Relaxed point defects in Mo8NiP3 (P1)

Each is one defect in a periodic cell, named by the atoms that it adds and removes. Nearby atoms may have rearranged, and its site needn't be the most stable one. Unless it was free, the lattice is the bulk crystal's, which may come from another functional.

One interstitial He atom (HeMo32Ni4P12), relaxed in r2SCAN with the lattice free:
49
Lattice="4.7797 -0.0167 0.0169 7.129 6.9244 -0.0143 16.5621 13.9814 20.681" pbc="T T T"
Mo 4.755 0.032 0.04
Mo 2.186 1.272 1.309
Ni 4.633 2.582 1.324
Mo 6.992 4.079 1.271
Mo 9.37 5.614 1.289
Mo 11.886 6.948 2.581
P 10.638 9.052 3.201
P 5.83 4.932 3.269
Mo 12.999 9.418 3.736
Mo 8.203 4.543 3.771
Mo 9.504 6.991 4.045
Mo 11.885 6.979 5.418
Mo 5.804 4.554 5.713
Mo 10.603 9.436 5.703
P 8.206 4.938 6.21
P 13.016 9.044 6.227
Mo 9.475 6.984 6.885
Mo 11.671 8.24 8.148
Ni 14.114 9.562 8.12
Mo 6.945 5.676 8.183
Mo 16.473 11.043 8.213
Mo 9.45 7.038 9.44
P 12.966 9.168 10.027
P 15.293 11.945 10.171
Mo 15.319 9.49 10.598
Mo 17.66 11.556 10.69
Mo 18.984 14.019 10.895
Mo 16.617 13.985 12.251
Mo 12.934 9.479 12.557
Mo 15.258 11.549 12.562
P 15.368 9.106 13.099
P 17.65 11.9 13.154
Mo 18.962 13.926 13.727
He 16.213 10.735 15.083
Ni 13.927 11.616 15.073
Mo 16.313 12.892 15.07
Mo 21.304 15.249 15.072
Ni 19.02 16.055 15.06
Mo 18.956 13.942 16.421
P 17.638 11.927 17.013
P 22.485 16.058 17.057
Mo 20.048 16.437 17.58
Mo 22.37 18.507 17.574
Mo 16.602 14.022 17.877
Mo 18.957 14.061 19.253
Mo 24.757 18.532 19.467
Mo 22.421 16.468 19.551
P 22.387 18.922 19.967
P 20.061 16.145 20.102
